Relaxed structures from a DFT study of an O vacancy near the interface of SiO2 on the polar faces of GaN

They can include metastable forms and reference structures, such as a clean host or a free molecule. Learned potentials proposed many of the starting structures, and made any amorphous part.

A periodic cell (Ga79H6N75O72Si33, charge +2), relaxed in r2SCAN:
265
Lattice="11.4786 0 0 -0.4415 11.4701 0 0.483 -0.349 25.1699" pbc="T T T"
N 2.223 8.966 0.413
N 3.039 5.802 0.479
N 8.388 7.297 0.542
N 5.336 8.078 0.648
N 4.543 11.184 0.574
N 9.286 4.251 0.696
N 6.15 4.958 0.678
N 0.002 6.566 0.67
N 1.846 0.557 0.808
N 0.914 3.54 0.819
N 10.655 9.644 0.824
N 7.664 10.385 0.776
N 10.248 1.248 0.898
N 7.137 1.987 0.873
N 4.041 2.799 0.924
Ga 1.777 7.151 1.197
Ga 4.011 9.427 1.203
Ga 3.671 0.959 1.346
Ga 11.034 4.806 1.346
Ga 7.92 5.501 1.265
Ga 4.872 6.262 1.284
Ga 10.173 7.836 1.303
Ga 7.117 8.615 1.349
Ga 0.959 10.2 1.338
Ga 6.718 0.171 1.361
Ga 8.91 2.49 1.439
Ga 2.676 4.066 1.36
Ga 0.497 1.772 1.497
Ga 5.815 3.251 1.486
Ga 9.379 10.952 1.485
N 7.991 5.554 3.243
N 4.902 6.305 3.235
N 1.837 7.101 3.18
N 4.036 9.374 3.193
N 6.706 0.173 3.317
N 3.636 0.949 3.309
N 2.709 4.045 3.302
N 11.087 4.787 3.297
N 10.196 7.836 3.257
N 7.127 8.59 3.28
N 0.97 10.135 3.277
N 0.534 1.734 3.408
N 8.898 2.494 3.38
N 5.816 3.249 3.397
N 9.358 10.897 3.405
Ga 3.15 5.825 3.924
Ga 0.071 6.576 3.9
Ga 8.448 7.311 3.944
Ga 5.346 8.089 3.904
Ga 2.297 8.861 3.91
Ga 4.5 11.134 3.948
Ga 1.873 0.442 3.961
Ga 10.236 1.225 4.014
Ga 7.134 1.957 3.996
Ga 4.033 2.746 3.975
Ga 0.95 3.537 3.977
Ga 9.318 4.296 3.958
Ga 6.243 5.052 3.957
Ga 10.689 9.602 3.954
Ga 7.578 10.371 3.975
N 1.875 0.422 5.903
N 7.135 1.956 5.932
N 4.05 2.736 5.927
N 0.972 3.506 5.911
N 9.34 4.285 5.907
N 6.261 5.042 5.907
N 3.19 5.802 5.874
N 0.097 6.561 5.867
N 8.474 7.313 5.904
N 5.385 8.074 5.877
N 2.318 8.848 5.875
N 10.714 9.593 5.902
N 7.594 10.361 5.922
N 4.514 11.125 5.91
N 10.252 1.204 5.952
Ga 3.631 0.938 6.55
Ga 0.567 1.708 6.544
Ga 8.903 2.488 6.53
Ga 11.121 4.771 6.531
Ga 1.87 7.062 6.522
Ga 10.245 7.819 6.544
Ga 0.999 10.118 6.547
Ga 9.377 10.863 6.528
Ga 6.72 0.172 6.572
Ga 5.827 3.255 6.562
Ga 2.73 4.029 6.555
Ga 8.014 5.538 6.585
Ga 4.945 6.3 6.579
Ga 7.147 8.581 6.559
Ga 4.081 9.344 6.561
N 6.75 0.168 8.532
N 3.649 0.931 8.505
N 0.6 1.675 8.493
N 8.905 2.473 8.456
N 5.845 3.251 8.518
N 2.733 4.024 8.496
N 11.141 4.736 8.477
N 8.018 5.519 8.549
N 1.899 7.041 8.464
N 10.258 7.812 8.519
N 7.174 8.576 8.528
N 4.113 9.333 8.541
N 1.027 10.115 8.517
N 9.412 10.843 8.472
N 4.973 6.28 8.553
Ga 10.259 1.204 8.999
Ga 4.06 2.747 9.1
Ga 9.371 4.233 9.127
Ga 0.143 6.515 9.072
Ga 2.322 8.803 9.132
Ga 10.752 9.604 9.128
Ga 4.537 11.151 9.136
Ga 1.917 0.416 9.204
Ga 7.162 1.972 9.162
Ga 0.989 3.46 9.157
Ga 3.205 5.776 9.219
Ga 8.476 7.289 9.169
Ga 5.44 8.038 9.207
Ga 7.658 10.362 9.152
Ga 6.265 4.998 9.276
N 10.247 1.205 10.879
N 4.038 2.761 10.996
N 9.383 4.197 11.045
N 0.156 6.512 11
N 7.15 1.963 11.135
N 0.964 3.393 11.127
N 2.364 8.78 11.072
N 7.748 10.37 11.1
N 4.548 11.15 11.134
N 3.219 5.758 11.159
N 8.502 7.273 11.175
N 5.477 8.049 11.237
N 10.828 9.568 11.169
N 1.97 0.403 11.267
N 6.264 4.967 11.318
Ga 10.309 7.76 11.427
Ga 4.116 9.337 11.468
Ga 9.545 10.936 11.629
Ga 6.812 0.155 11.716
Ga 0.475 1.571 11.651
Ga 8.958 2.428 11.699
Ga 11.149 4.729 11.652
Ga 3.77 1.054 11.783
Ga 5.747 3.123 11.799
Ga 2.721 3.972 11.832
Ga 8.097 5.433 11.824
Ga 1.883 6.998 11.851
Ga 7.262 8.624 11.866
Ga 1.14 10.051 11.896
Ga 4.931 6.262 12.001
O 11.085 0.259 13.121
O 4.829 2.022 13.34
H 2.703 3.825 13.355
O 11.214 5.098 13.415
H 1.734 7.018 13.367
O 6.749 -0.117 13.478
O 9.168 2.019 13.469
O 8.527 5.185 13.555
O 7.477 8.935 13.646
O 1.706 9.726 13.621
O 4.927 6.364 13.843
Si 10 0.87 14.226
Si 9.925 5.168 14.351
Si 7.199 10.358 14.367
O 8.64 11.08 14.69
Si 2.608 9.396 14.891
Si 4.997 2.328 14.964
O 6.234 3.413 14.993
O 3.777 10.501 14.976
O 3.281 7.964 15.126
Si 4.092 6.546 15.216
O 2.934 5.399 15.293
O 9.956 6.516 15.303
O 10.009 3.952 15.421
O 10.85 1.44 15.489
O 3.635 2.918 15.65
O 6.332 10.199 15.736
O 5.428 1.07 15.899
O 1.065 3.39 15.881
Si 11.012 2.933 16.14
Si 2.537 4.048 16.085
O 7.68 5.485 16.136
Si 4.924 10.927 16.051
O 1.663 9.639 16.237
Si 7.014 3.985 16.298
Si 8.863 6.571 16.481
O 10.521 9.933 16.515
O 4.986 6.539 16.636
O 8.502 8.163 16.698
O 8.007 2.856 16.906
Si 0.489 10.227 17.043
O 5.862 4.207 17.422
Si 9.229 9.397 17.422
O 4.478 10.42 17.536
O 2.458 4.56 17.623
O 10.503 2.812 17.697
O 8.254 10.616 17.755
Si 5.561 5.708 17.949
O 9.444 6.123 17.934
Si 8.952 2.762 18.229
O 0.845 11.049 18.323
O 6.938 6.173 18.774
O 10.033 9.032 18.804
O 8.67 1.398 19.063
Si 3.164 4.487 19.054
O 4.406 5.534 19.081
Si 8.46 5.627 19.13
Si 4.709 10.666 19.123
Si 8.224 -0.151 19.153
O 3.544 2.931 19.176
O 8.569 4.012 19.205
O 6.221 11.123 19.365
O 4.229 0.441 19.522
O 4.299 9.36 20.035
Si 0.976 11.13 19.993
Si 3.497 1.697 20.181
O 2.183 4.864 20.302
Si 9.898 9.722 20.293
O 1.981 1.102 20.416
O 8.475 10.471 20.366
O 9.085 6.223 20.521
O 1.821 9.857 20.472
O 10.963 10.915 20.523
O 2.614 7.367 20.8
Si 3.051 8.928 20.984
Si 1.862 6.048 21.327
O 10.197 8.5 21.289
O 0.232 6.266 21.41
O 4.166 2.265 21.528
Si 10.199 6.903 21.461
O 5.319 0.071 22.348
O 3.232 9.053 22.592
Si 4.857 1.537 22.788
O 2.302 5.556 22.922
O 9.817 6.666 23.06
O 4.807 4.495 23.36
O 5.829 9.03 23.356
O 1.023 7.81 23.544
O 9.679 2.246 23.617
O 6.044 2.304 23.581
O 8.333 4.457 23.591
O 11.131 4.481 23.616
O 7.007 6.635 23.64
O 1.054 1.352 23.741
O 4.338 6.996 23.664
O 8.448 8.689 23.656
O 7.784 -0.192 23.752
Si 2.184 8.875 23.831
O 1.541 10.37 23.777
Ga 5.595 10.749 23.785
O 9.911 10.709 23.778
O 3.622 1.194 23.851
Ga 6.543 4.081 23.914
Si 3.725 5.524 23.861
Ga 0.383 6.117 23.907
Si 8.541 7.127 23.985
Si 5.765 7.642 24.05
Ga 10.804 0.951 24.097
Si 9.733 3.778 24.053
Si 2.255 0.428 24.226
Si 8.439 10.213 24.174
H 7.613 1.613 25.016
H 1.346 3.087 24.97
H 11.074 9.41 24.977
H 4.607 2.453 25.08

A periodic cell (Ga79H6N75O72Si33, charge +2), relaxed in r2SCAN:
265
Lattice="11.4786 0 0 -0.4415 11.4701 0 0.483 -0.349 25.1699" pbc="T T T"
N 2.22 8.797 0.281
N 8.369 7.222 0.494
N 9.333 4.191 0.644
N 0.066 6.499 0.596
N 5.333 7.996 0.644
N 4.551 11.102 0.565
N 6.196 4.865 0.715
N 3.19 5.718 0.661
N 1.823 0.39 0.768
N 0.964 3.453 0.803
N 10.639 9.546 0.781
N 7.667 10.34 0.807
N 10.267 1.178 0.866
N 7.153 1.922 0.873
N 4.05 2.698 0.917
Ga 7.957 5.427 1.246
Ga 1.847 7.04 1.208
Ga 10.172 7.732 1.22
Ga 4.023 9.344 1.172
Ga 3.657 0.858 1.294
Ga 11.073 4.726 1.324
Ga 7.12 8.555 1.326
Ga 0.966 10.037 1.26
Ga 6.71 0.112 1.364
Ga 0.527 1.672 1.449
Ga 8.935 2.431 1.407
Ga 2.721 3.978 1.403
Ga 4.958 6.19 1.353
Ga 5.824 3.169 1.504
Ga 9.396 10.884 1.474
N 8.02 5.5 3.233
N 1.859 7.047 3.183
N 10.211 7.772 3.2
N 4.048 9.32 3.174
N 0.985 10.059 3.229
N 6.717 0.131 3.322
N 3.639 0.894 3.283
N 2.736 3.985 3.334
N 11.114 4.736 3.272
N 4.952 6.26 3.288
N 7.144 8.545 3.268
N 0.554 1.681 3.371
N 8.92 2.45 3.358
N 5.835 3.197 3.414
N 9.378 10.85 3.394
Ga 1.881 0.378 3.923
Ga 9.341 4.249 3.947
Ga 3.183 5.778 3.924
Ga 0.087 6.532 3.876
Ga 8.467 7.265 3.922
Ga 5.37 8.054 3.911
Ga 2.313 8.812 3.897
Ga 10.704 9.541 3.917
Ga 4.507 11.089 3.929
Ga 10.258 1.183 3.992
Ga 7.16 1.912 3.999
Ga 4.055 2.682 3.977
Ga 0.97 3.479 3.966
Ga 6.279 5 3.974
Ga 7.593 10.328 3.963
N 0.109 6.545 5.845
N 1.884 0.404 5.88
N 10.268 1.19 5.937
N 7.161 1.941 5.94
N 4.076 2.715 5.93
N 0.984 3.486 5.905
N 9.352 4.264 5.903
N 6.284 5.022 5.926
N 3.211 5.791 5.872
N 8.485 7.292 5.891
N 5.404 8.065 5.884
N 2.336 8.831 5.861
N 10.723 9.571 5.876
N 7.608 10.346 5.918
N 4.531 11.109 5.899
Ga 3.646 0.919 6.529
Ga 0.575 1.689 6.532
Ga 8.927 2.47 6.542
Ga 2.754 4.018 6.527
Ga 11.13 4.762 6.512
Ga 1.882 7.048 6.505
Ga 10.252 7.801 6.526
Ga 1.008 10.098 6.517
Ga 9.392 10.852 6.512
Ga 6.736 0.161 6.573
Ga 5.853 3.24 6.575
Ga 8.033 5.524 6.597
Ga 4.966 6.291 6.58
Ga 7.167 8.567 6.559
Ga 4.098 9.334 6.554
N 1.903 7.058 8.448
N 6.764 0.192 8.544
N 3.667 0.948 8.486
N 0.603 1.698 8.502
N 8.932 2.477 8.48
N 5.87 3.271 8.54
N 2.763 4.054 8.467
N 11.138 4.764 8.459
N 10.254 7.822 8.501
N 7.188 8.588 8.533
N 4.128 9.353 8.533
N 1.034 10.124 8.486
N 9.419 10.866 8.463
N 8.028 5.528 8.576
N 4.989 6.306 8.561
Ga 10.267 1.203 9.04
Ga 1.937 0.423 9.145
Ga 4.074 2.769 9.081
Ga 1.014 3.522 9.088
Ga 9.383 4.241 9.148
Ga 0.145 6.542 9.06
Ga 2.337 8.82 9.112
Ga 10.751 9.615 9.098
Ga 4.549 11.168 9.132
Ga 7.187 1.998 9.196
Ga 3.216 5.811 9.208
Ga 8.482 7.304 9.188
Ga 5.451 8.068 9.22
Ga 7.669 10.377 9.154
Ga 6.265 5.03 9.308
N 10.295 1.213 10.963
N 4.044 2.819 10.973
N 0.152 6.558 10.988
N 2.363 8.834 11.044
N 1.002 3.515 11.055
N 9.394 4.215 11.073
N 3.215 5.838 11.146
N 10.813 9.595 11.093
N 7.75 10.416 11.097
N 4.548 11.204 11.138
N 1.975 0.462 11.223
N 7.19 2.028 11.186
N 8.495 7.309 11.223
N 5.481 8.124 11.248
Ga 0.566 1.719 11.42
N 6.233 5.048 11.391
Ga 10.309 7.802 11.425
Ga 4.099 9.393 11.499
Ga 11.155 4.793 11.649
Ga 6.819 0.202 11.704
Ga 9.544 10.92 11.695
Ga 3.772 1.113 11.752
Ga 9.01 2.452 11.801
Ga 5.744 3.189 11.83
Ga 2.749 4.058 11.812
Ga 1.092 10.104 11.808
Ga 8.095 5.456 11.861
Ga 1.871 7.069 11.855
Ga 7.258 8.694 11.903
Ga 4.872 6.392 12.055
O 10.862 -0.168 13.33
O 4.774 2.225 13.332
H 2.672 3.957 13.341
O 11.219 5.108 13.421
H 1.673 7.093 13.363
O 6.757 0.046 13.475
O 1.54 9.777 13.512
O 9.435 2.018 13.564
O 8.531 5.075 13.577
O 7.477 9.111 13.674
O 4.503 6.855 13.835
Si 9.986 0.73 14.341
Si 9.935 5.123 14.37
Si 7.084 10.488 14.439
O 3.648 10.727 14.749
Si 4.91 2.59 14.943
O 6.116 3.701 14.948
Si 2.306 9.811 14.897
O 8.849 -0.184 15.009
O 9.938 6.48 15.299
Si 3.743 6.966 15.277
O 10.074 3.834 15.368
O 2.816 8.337 15.388
O 2.738 5.672 15.457
O 11.1 1.23 15.72
O 3.586 3.202 15.687
O 6.078 10.298 15.7
O 5.364 1.292 15.789
O 1.352 10.709 15.908
Si 4.723 11.158 15.898
O 7.534 5.8 16.023
O 1.075 3.457 16.097
Si 11.044 2.967 16.276
Si 2.493 4.283 16.255
Si 6.832 4.341 16.258
Si 8.801 6.776 16.405
O 10.382 10.21 16.517
Si 0.5 -0.175 16.621
O 4.787 6.981 16.579
O 8.51 8.377 16.561
O 7.843 3.244 16.893
O 5.628 4.617 17.32
Si 9.133 9.63 17.38
O 4.134 10.81 17.364
O 10.342 2.922 17.733
O 8.083 10.813 17.7
O 2.39 4.736 17.816
Si 5.37 6.134 17.861
O 9.305 6.315 17.879
O 0.895 0.303 18.107
Si 8.759 3.05 18.221
O 6.783 6.521 18.62
O 9.779 9.237 18.825
Si 4.44 11.171 18.911
Si 8.005 0.116 19.037
O 8.447 1.67 18.986
O 4.259 6.093 19.042
O 6.424 0.038 19.12
Si 8.254 5.929 19.055
O 8.406 4.308 19.201
O 4.036 1.019 19.301
Si 3.058 5.034 19.262
O 3.585 3.597 19.712
Si 1.115 0.27 19.755
O 4.05 9.865 19.805
O 1.688 1.734 20.155
Si 3.287 2.114 20.22
Si 9.655 10.051 20.238
O 1.974 8.189 20.283
O 8.22 10.798 20.302
O 11.175 -0.209 20.36
O 8.683 6.636 20.442
O 2.112 5.629 20.473
O 1.725 10.714 20.451
Si 2.785 9.527 20.726
O 11.295 6.702 20.947
Si 1.393 6.937 21.078
O 9.849 8.887 21.344
Si 9.836 7.267 21.363
O 3.882 2.159 21.71
O 5.418 0.047 22.227
O 3.211 9.168 22.272
Si 4.79 1.406 22.782
O 1.468 7.356 22.838
O 9.617 6.755 22.902
O 4.935 4.544 23.409
O 11.001 4.495 23.415
O 5.596 8.956 23.386
O 2.311 4.913 23.542
O 1.081 1.083 23.642
O 5.919 2.213 23.627
O 9.711 2.173 23.591
O 8.298 4.363 23.567
O 6.897 6.566 23.622
Si 2.384 8.653 23.584
O 4.147 6.933 23.708
O 8.222 8.657 23.718
Ga 5.575 10.706 23.729
O 7.752 -0.231 23.783
O 1.49 10.032 23.764
O 9.872 10.611 23.789
O 3.67 0.801 23.872
Ga 6.556 3.969 23.945
Ga 0.728 5.711 23.894
Si 8.431 7.082 23.944
Si 9.717 3.718 23.99
Si 3.751 5.355 24.045
Si 5.647 7.548 24.045
Ga 10.813 0.856 24.063
Si 2.237 0.133 24.176
Si 8.394 10.167 24.21
H 1.476 3.041 24.95
H 11.044 9.361 24.942
H 7.61 1.534 25.018
H 4.66 2.379 25.073

A periodic cell (Ga79H6N75O72Si33, charge +1, net moment 1 μB), relaxed in r2SCAN:
265
Lattice="11.4786 0 0 -0.4415 11.4701 0 0.483 -0.349 25.1699" pbc="T T T"
N 2.222 8.967 0.409
N 3.039 5.803 0.473
N 8.389 7.299 0.536
N 5.337 8.079 0.642
N 4.543 11.186 0.568
N 9.286 4.253 0.689
N 6.151 4.959 0.672
N 0.002 6.567 0.666
N 1.843 0.557 0.806
N 0.913 3.541 0.815
N 10.654 9.645 0.819
N 7.664 10.388 0.768
N 10.248 1.25 0.892
N 7.137 1.988 0.867
N 4.041 2.801 0.919
Ga 1.777 7.151 1.199
Ga 4.011 9.428 1.204
Ga 3.67 0.96 1.347
Ga 11.033 4.807 1.348
Ga 7.921 5.503 1.266
Ga 4.873 6.263 1.284
Ga 10.174 7.837 1.305
Ga 7.118 8.617 1.348
Ga 0.957 10.2 1.34
Ga 6.718 0.173 1.361
Ga 8.909 2.491 1.439
Ga 2.676 4.066 1.362
Ga 0.496 1.773 1.499
Ga 5.814 3.252 1.485
Ga 9.379 10.953 1.485
N 7.99 5.553 3.238
N 4.902 6.303 3.228
N 1.836 7.099 3.175
N 4.036 9.373 3.185
N 6.706 0.172 3.31
N 3.635 0.948 3.303
N 2.708 4.044 3.299
N 11.086 4.787 3.294
N 10.196 7.835 3.253
N 7.128 8.589 3.273
N 0.969 10.134 3.273
N 0.534 1.734 3.405
N 8.898 2.494 3.375
N 5.816 3.249 3.393
N 9.358 10.897 3.399
Ga 3.15 5.824 3.929
Ga 0.071 6.576 3.906
Ga 8.447 7.311 3.948
Ga 5.346 8.088 3.905
Ga 2.296 8.859 3.912
Ga 4.499 11.133 3.95
Ga 1.873 0.44 3.966
Ga 10.235 1.224 4.018
Ga 7.134 1.956 4
Ga 4.033 2.744 3.979
Ga 0.95 3.536 3.982
Ga 9.318 4.296 3.963
Ga 6.242 5.052 3.962
Ga 10.689 9.602 3.959
Ga 7.578 10.37 3.978
N 1.874 0.419 5.9
N 10.251 1.202 5.949
N 7.134 1.953 5.928
N 4.049 2.732 5.923
N 0.971 3.503 5.909
N 9.34 4.283 5.905
N 6.261 5.04 5.904
N 3.19 5.8 5.871
N 0.098 6.559 5.865
N 8.473 7.311 5.899
N 5.386 8.071 5.865
N 2.317 8.844 5.864
N 10.714 9.59 5.899
N 7.593 10.359 5.916
N 4.513 11.122 5.899
Ga 8.901 2.485 6.536
Ga 11.121 4.77 6.539
Ga 1.872 7.064 6.533
Ga 9.376 10.859 6.534
Ga 6.716 0.167 6.579
Ga 3.633 0.93 6.56
Ga 0.567 1.703 6.55
Ga 5.826 3.253 6.567
Ga 2.731 4.027 6.56
Ga 8.013 5.537 6.591
Ga 4.945 6.302 6.589
Ga 10.244 7.817 6.551
Ga 7.142 8.578 6.568
Ga 4.081 9.339 6.566
Ga 1.002 10.112 6.557
N 6.746 0.161 8.525
N 3.65 0.919 8.504
N 0.597 1.671 8.493
N 8.903 2.47 8.456
N 5.843 3.248 8.515
N 2.734 4.018 8.494
N 11.141 4.735 8.478
N 8.018 5.516 8.549
N 4.973 6.281 8.549
N 1.903 7.043 8.466
N 10.255 7.808 8.516
N 7.168 8.572 8.522
N 4.113 9.324 8.512
N 1.032 10.105 8.514
N 9.413 10.839 8.47
Ga 10.256 1.199 9.005
Ga 4.059 2.735 9.102
Ga 9.369 4.23 9.134
Ga 0.148 6.518 9.079
Ga 10.758 9.6 9.135
Ga 1.917 0.404 9.206
Ga 7.155 1.963 9.166
Ga 0.99 3.457 9.159
Ga 3.209 5.775 9.221
Ga 8.468 7.291 9.175
Ga 5.42 8.053 9.249
Ga 2.351 8.806 9.176
Ga 7.653 10.357 9.152
Ga 4.531 11.113 9.169
Ga 6.26 5 9.282
N 10.243 1.199 10.884
N 4.032 2.754 10.996
N 9.386 4.191 11.05
N 0.156 6.505 11.004
N 7.152 1.961 11.13
N 0.963 3.387 11.124
N 2.377 8.776 11.081
N 7.743 10.366 11.093
N 4.55 11.134 11.115
N 3.224 5.75 11.156
N 8.507 7.268 11.177
N 5.489 8.032 11.213
N 10.823 9.566 11.162
N 1.959 0.39 11.265
N 6.266 4.952 11.315
Ga 10.312 7.76 11.427
Ga 0.475 1.563 11.642
Ga 9.534 10.923 11.633
Ga 6.787 0.144 11.694
Ga 3.779 1.021 11.737
Ga 8.952 2.42 11.703
Ga 11.153 4.727 11.651
Ga 5.743 3.113 11.805
Ga 2.725 3.971 11.831
Ga 8.094 5.43 11.82
Ga 1.899 7.017 11.842
Ga 7.24 8.616 11.854
Ga 4.122 9.322 11.87
Ga 1.154 10.022 11.897
Ga 4.945 6.28 11.983
O 11.036 0.229 13.134
O 4.848 2.054 13.341
H 2.686 3.821 13.355
O 11.219 5.072 13.421
H 1.738 6.977 13.359
O 6.771 -0.06 13.471
O 9.166 2.035 13.48
O 8.53 5.193 13.557
O 7.496 8.972 13.629
O 1.565 9.71 13.678
O 4.943 6.321 13.838
Si 9.975 0.869 14.237
Si 9.928 5.166 14.348
Si 7.177 10.381 14.358
O 8.599 11.112 14.757
Si 2.582 9.382 14.863
Si 5.008 2.344 14.959
O 6.248 3.426 15.005
O 3.664 10.568 15.036
O 3.324 7.982 15.108
Si 4.106 6.553 15.196
O 2.929 5.423 15.304
O 9.964 6.52 15.298
O 10.008 3.966 15.439
O 10.851 1.449 15.484
O 3.649 2.941 15.655
O 6.265 10.184 15.699
O 5.43 1.084 15.9
O 1.07 3.398 15.88
Si 4.88 10.942 16.045
Si 11.018 2.937 16.134
Si 2.541 4.062 16.078
O 7.689 5.49 16.147
Si 7.026 3.99 16.305
O 1.648 9.523 16.259
Si 8.873 6.579 16.474
O 10.512 9.957 16.509
O 5 6.539 16.628
O 8.502 8.169 16.688
O 8.016 2.857 16.914
Si 0.496 10.19 17.027
O 5.88 4.21 17.438
Si 9.221 9.411 17.403
O 4.482 10.437 17.549
O 2.457 4.562 17.624
O 10.517 2.814 17.699
O 8.229 10.614 17.753
Si 5.571 5.718 17.941
O 9.453 6.139 17.933
Si 8.967 2.766 18.229
O 0.862 11.028 18.299
O 6.945 6.183 18.777
O 10.025 9.039 18.788
Si 3.173 4.501 19.047
O 8.684 1.402 19.066
O 4.412 5.55 19.074
Si 8.468 5.636 19.123
Si 4.713 10.679 19.129
Si 8.223 -0.144 19.153
O 3.564 2.947 19.181
O 8.585 4.02 19.204
O 6.222 11.145 19.387
O 4.231 0.45 19.535
O 4.306 9.372 20.044
Si 0.981 11.135 19.965
Si 3.491 1.708 20.177
O 2.193 4.876 20.299
Si 9.901 9.727 20.275
O 1.97 1.116 20.382
O 8.479 10.474 20.362
O 9.089 6.23 20.519
O 1.828 9.875 20.478
O 10.966 10.92 20.496
O 2.613 7.379 20.8
Si 3.054 8.941 20.986
Si 1.866 6.057 21.324
O 10.207 8.507 21.274
O 0.236 6.271 21.402
O 4.144 2.265 21.537
Si 10.204 6.911 21.455
O 5.319 0.073 22.346
O 3.233 9.059 22.595
Si 4.851 1.536 22.787
O 2.304 5.56 22.918
O 9.82 6.674 23.053
O 4.809 4.499 23.354
O 5.83 9.033 23.351
O 1.023 7.811 23.537
O 9.684 2.25 23.606
O 6.04 2.306 23.573
O 8.332 4.455 23.581
O 11.129 4.486 23.606
O 7.01 6.639 23.633
O 8.451 8.694 23.648
O 7.784 -0.19 23.742
O 1.056 1.353 23.734
O 4.342 6.997 23.657
Si 2.182 8.877 23.832
O 1.535 10.37 23.773
O 9.91 10.714 23.769
Ga 5.594 10.751 23.785
O 3.622 1.188 23.853
Ga 6.543 4.082 23.913
Si 3.727 5.527 23.859
Ga 0.384 6.119 23.907
Si 9.733 3.78 24.048
Si 8.544 7.133 23.981
Si 5.767 7.645 24.046
Ga 10.805 0.955 24.096
Si 2.252 0.427 24.226
Si 8.439 10.218 24.169
H 7.613 1.613 25.01
H 1.346 3.088 24.967
H 11.074 9.41 24.972
H 4.606 2.454 25.076
